Relaxed crystal structures

Fe6Ga2Al (P-3m1), relaxed in r2SCAN:
{"group": "P-3m1", "cell": {"a": 4.106, "c": 15.271}, "sites": [["Fe", "1a", 0, 0, 0], ["Fe", "1b", 0, 0, 0.5], ["Fe", "2c", 0, 0, 0.1665], ["Fe", "2c", 0, 0, 0.333], ["Fe", "2d", "1/3", "2/3", 0.0614], ["Fe", "2d", "1/3", "2/3", 0.729], ["Fe", "2d", "1/3", "2/3", 0.3948], ["Al", "2d", "1/3", "2/3", 0.8981], ["Ga", "2d", "1/3", "2/3", 0.2298], ["Ga", "2d", "1/3", "2/3", 0.5659]]}

MgFeIr (Cmcm), relaxed in r2SCAN:
{"group": "Cmcm", "cell": {"a": 4.891, "b": 8.792, "c": 8.445}, "sites": [["Mg", "8f", 0, 0.3301, 0.0608], ["Ir", "4a", 0, 0, 0], ["Ir", "4c", 0, 0.816, 0.25], ["Fe", "8g", 0.2462, 0.5758, 0.25]]}

Sc3Fe8Al (P3m1), relaxed in r2SCAN:
{"group": "P3m1", "cell": {"a": 4.948, "c": 8.022}, "sites": [["Al", "1b", "1/3", "2/3", 0.063], ["Sc", "1b", "1/3", "2/3", 0.4329], ["Sc", "1c", "2/3", "1/3", 0.5677], ["Sc", "1c", "2/3", "1/3", 0.9467], ["Fe", "1a", 0, 0, 0.0007], ["Fe", "1a", 0, 0, 0.5057], ["Fe", "3d", 0.8313, 0.1687, 0.2533], ["Fe", "3d", 0.1688, 0.8312, 0.7602]]}
